Relaxed structures from a DFT study of a 5-layer stack of WS2 in AbA BcB AbA BaB CbC stacking; sites lettered from the bottom, anions in capitals

They can include metastable forms, forms that only their symmetry keeps from distorting, and reference structures, such as a clean host or a free molecule. Many lattices were held, and may come from another functional.

A free-standing sheet (10 S and 5 W atoms), relaxed in r2SCAN+rVV10:
15
Lattice="2.7482 -1.5867 0 2.7482 1.5867 0 0 0 43" pbc="T T F"
S 0 0 7.424
W 1.832 0 8.989
S 0 0 10.554
S 1.832 0 13.683
W 3.664 0 15.247
S 1.832 0 16.812
S 0 0 19.932
W 1.832 0 21.497
S 0 0 23.062
S 1.832 0 26.189
W 0 0 27.755
S 1.832 0 29.319
S 3.664 0 32.448
W 1.832 0 34.013
S 3.664 0 35.577

A free-standing sheet (10 S and 5 W atoms), relaxed in rev-vdW-DF2:
15
Lattice="2.7455 -1.5851 0 2.7455 1.5851 0 0 0 43" pbc="T T F"
S 0 0 7.5
W 1.83 0 9.079
S 0 0 10.659
S 1.83 0 13.709
W 3.661 0 15.288
S 1.83 0 16.868
S 0 0 19.918
W 1.83 0 21.497
S 0 0 23.077
S 1.83 0 26.133
W 0 0 27.713
S 1.83 0 29.292
S 3.661 0 32.343
W 1.83 0 33.922
S 3.661 0 35.501

A free-standing sheet (10 S and 5 W atoms), relaxed in optB86b-vdW:
15
Lattice="2.7439 -1.5842 0 2.7439 1.5842 0 0 0 43" pbc="T T F"
S 0 0 7.465
W 1.829 0 9.044
S 0 0 10.624
S 1.829 0 13.691
W 3.659 0 15.27
S 1.829 0 16.85
S 0 0 19.916
W 1.829 0 21.496
S 0 0 23.077
S 1.829 0 26.151
W 0 0 27.732
S 1.829 0 29.311
S 3.659 0 32.378
W 1.829 0 33.958
S 3.659 0 35.537

A free-standing sheet (10 S and 5 W atoms), relaxed in LDA:
15
Lattice="2.7114 -1.5654 0 2.7114 1.5654 0 0 0 43" pbc="T T F"
S 0 0 7.788
W 1.808 0 9.353
S 0 0 10.919
S 1.808 0 13.857
W 3.615 0 15.422
S 1.808 0 16.988
S 0 0 19.933
W 1.808 0 21.499
S 0 0 23.066
S 1.808 0 26.011
W 0 0 27.578
S 1.808 0 29.144
S 3.615 0 32.081
W 1.808 0 33.648
S 3.615 0 35.212
